Relaxed structures: I41/amd ThCl4(100) on Pbam Bi2Al4O9(001)

1 cell of ThCl4(100) on 1 of Bi2Al4O9(001), with [001] along [100]; the film is strained by +2.8% and −4.7% in the plane and +0.2% along its normal. The learned potential PET-MAD placed the film on the substrate, for up to three pairs of terminations. DFT then relaxed up to 6 Å on each side of the interface, with the rest of the substrate held and the rest of the film rigid, and the same atoms of each slab alone.

The interface (32 Al, 16 Bi, 40 Cl, 72 O and 10 Th atoms), relaxed in r2SCAN+rVV10:
170
Lattice="7.6954 0 0 0 8.1016 0 0 0 57.6" pbc="T T F"
O 4.895 3.66 6.702
O 6.647 7.711 6.702
Bi 4.872 1.595 6.823
Bi 6.675 5.645 6.827
O 6.567 1.714 8.124
O 3.259 2.251 8.091
O 4.977 5.763 8.124
O 0.592 6.307 8.091
Al 7.449 0.026 8.265
Al 4.092 4.074 8.264
O 1 0.72 9.396
O 2.845 4.769 9.395
Al 2.677 1.298 9.485
Al 1.171 5.353 9.484
Al 6.632 2.748 9.591
Al 4.911 6.797 9.592
O 5.025 3.432 9.66
O 0.109 4.003 9.729
O 6.516 7.486 9.661
O 3.732 8.045 9.734
Al 0.004 0.007 10.921
O 2.818 2.42 10.888
Al 3.842 4.057 10.921
O 1.028 6.472 10.889
O 6.767 1.679 11.001
O 4.777 5.726 11
O 1.102 0.554 12.376
Bi 5.132 1.337 12.376
Bi 1.285 2.713 12.376
O 4.949 3.496 12.376
O 2.746 4.605 12.376
Bi 6.411 5.388 12.376
Bi 2.563 6.764 12.376
O 6.594 7.547 12.376
O 6.722 1.67 13.797
O 2.874 2.381 13.797
O 4.821 5.721 13.797
O 0.974 6.432 13.797
Al 0 0 13.853
Al 3.848 4.051 13.853
O 3.848 0 15.214
O 1.058 0.706 15.214
Al 2.703 1.313 15.214
Al 6.551 2.737 15.214
O 4.905 3.345 15.214
O 0 4.051 15.214
O 2.79 4.757 15.214
Al 1.145 5.364 15.214
Al 4.992 6.788 15.214
O 6.638 7.396 15.214
Al 0 0 16.575
O 6.722 1.67 16.632
O 2.874 2.381 16.632
Al 3.848 4.051 16.575
O 4.821 5.721 16.632
O 0.974 6.432 16.632
O 1.102 0.554 18.053
Bi 5.132 1.337 18.053
Bi 1.285 2.713 18.053
O 4.949 3.496 18.053
O 2.746 4.605 18.053
Bi 6.411 5.388 18.053
Bi 2.563 6.764 18.053
O 6.594 7.547 18.053
Al 0 0 19.53
O 6.722 1.67 19.473
O 2.874 2.381 19.473
Al 3.848 4.051 19.53
O 4.821 5.721 19.473
O 0.974 6.432 19.473
O 3.848 0 20.891
O 1.058 0.706 20.891
Al 2.703 1.313 20.891
Al 6.551 2.737 20.891
O 4.905 3.345 20.891
O 0 4.051 20.891
O 2.79 4.757 20.891
Al 1.145 5.364 20.891
Al 4.992 6.788 20.891
O 6.638 7.396 20.891
Al 0 0 22.252
O 6.722 1.67 22.308
O 2.874 2.381 22.308
Al 3.848 4.051 22.252
O 4.821 5.721 22.308
O 0.974 6.432 22.308
O 1.102 0.578 23.712
Bi 1.263 2.737 23.684
O 2.745 4.63 23.712
Bi 2.584 6.788 23.685
Bi 5.133 1.315 23.754
O 4.95 3.492 23.757
Bi 6.409 5.366 23.755
O 6.593 7.542 23.757
O 2.842 2.412 25.106
O 1.004 6.462 25.106
Al 0.044 0.001 25.181
O 6.724 1.641 25.196
Al 3.803 4.052 25.182
O 4.82 5.691 25.198
O 4.009 0.148 26.214
O 7.535 4.199 26.218
O 1.238 0.545 26.543
Al 2.797 1.344 26.51
Al 6.55 2.812 26.535
O 2.614 4.599 26.547
Al 1.052 5.394 26.51
Al 4.993 6.863 26.538
O 4.848 3.328 26.622
O 6.694 7.38 26.626
O 7.275 1.866 27.871
Al 3.74 4.048 27.861
O 4.274 5.92 27.879
Al 0.113 8.098 27.858
O 2.805 2.338 28.041
O 1.043 6.389 28.041
Cl 5.367 0.173 29.201
Bi 1.018 2.579 29.236
Cl 6.152 4.191 29.2
Bi 2.828 6.631 29.239
O 0.62 0.438 29.681
O 3.22 4.49 29.682
Th 6.799 0.114 31.478
Th 4.731 4.163 31.482
Cl 4.034 1.642 31.633
Cl 7.497 5.691 31.594
Cl 7.237 2.7 32.019
Cl 4.301 6.75 32.016
Cl 1.545 0.133 33.013
Cl 2.288 4.2 33.015
Cl 6.235 0.151 34.192
Cl 5.297 4.203 34.194
Th 0.948 0.15 35.727
Cl 3.457 1.617 35.731
Cl 0.367 2.731 35.73
Th 2.888 4.201 35.728
Cl 0.376 5.668 35.727
Cl 3.469 6.782 35.727
Cl 6.174 0.147 37.318
Cl 5.358 4.2 37.317
Cl 1.508 0.146 38.397
Cl 2.324 4.2 38.398
Th 6.735 0.151 39.988
Cl 4.224 1.617 39.986
Cl 7.317 2.731 39.986
Th 4.795 4.201 39.987
Cl 7.304 5.668 39.991
Cl 4.215 6.782 39.989
Cl 1.511 0.149 41.577
Cl 2.326 4.198 41.578
Cl 6.171 0.149 42.657
Cl 5.356 4.197 42.656
Th 0.948 0.15 44.246
Cl 0.367 2.731 44.249
Th 2.888 4.201 44.247
Cl 0.376 5.668 44.245
Cl 3.469 6.782 44.246
Cl 3.457 1.617 44.25
Cl 6.124 0.156 45.698
Cl 5.411 4.214 45.693
Cl 1.418 0.143 46.978
Cl 2.42 4.209 46.979
Th 6.518 0.151 48.388
Cl 4.142 1.666 48.435
Cl 7.394 2.682 48.445
Th 5.012 4.202 48.382
Cl 7.388 5.716 48.463
Cl 4.138 6.733 48.465
Cl 6.662 0.165 50.938
Cl 4.857 4.186 50.929

The strained slab of I41/amd ThCl4(100) alone (40 Cl and 10 Th atoms), relaxed in r2SCAN+rVV10:
50
Lattice="7.6954 0 0 0 8.1016 0 0 0 35.84" pbc="T T F"
Cl 6.8 0.527 6.979
Cl 4.691 3.884 6.98
Cl 7.364 5.718 9.13
Cl 4.165 6.765 9.169
Th 6.548 0.169 9.486
Th 4.983 4.211 9.486
Cl 4.165 1.657 9.748
Cl 7.365 2.724 9.761
Cl 1.422 0.045 10.906
Cl 2.41 4.33 10.908
Cl 6.139 0.045 12.181
Cl 5.386 4.318 12.183
Th 0.944 0.156 13.64
Cl 3.453 1.623 13.644
Cl 0.363 2.737 13.642
Th 2.884 4.207 13.641
Cl 0.372 5.674 13.639
Cl 3.466 6.788 13.639
Cl 6.17 0.153 15.23
Cl 5.355 4.205 15.229
Cl 1.505 0.152 16.309
Cl 2.32 4.206 16.31
Th 6.732 0.157 17.9
Cl 4.22 1.623 17.898
Cl 7.313 2.737 17.898
Th 4.792 4.207 17.899
Cl 7.301 5.674 17.903
Cl 4.211 6.788 17.901
Cl 1.507 0.155 19.489
Cl 2.323 4.204 19.49
Cl 6.168 0.155 20.569
Cl 5.353 4.203 20.569
Th 0.944 0.156 22.159
Cl 3.453 1.623 22.163
Cl 0.363 2.737 22.161
Th 2.884 4.207 22.16
Cl 0.372 5.674 22.158
Cl 3.466 6.788 22.158
Cl 6.12 0.162 23.61
Cl 5.407 4.22 23.605
Cl 1.415 0.149 24.89
Cl 2.416 4.215 24.891
Th 6.515 0.157 26.3
Cl 4.138 1.672 26.347
Th 5.008 4.208 26.294
Cl 7.391 2.688 26.357
Cl 7.385 5.722 26.375
Cl 4.135 6.739 26.378
Cl 6.659 0.171 28.85
Cl 4.854 4.192 28.842
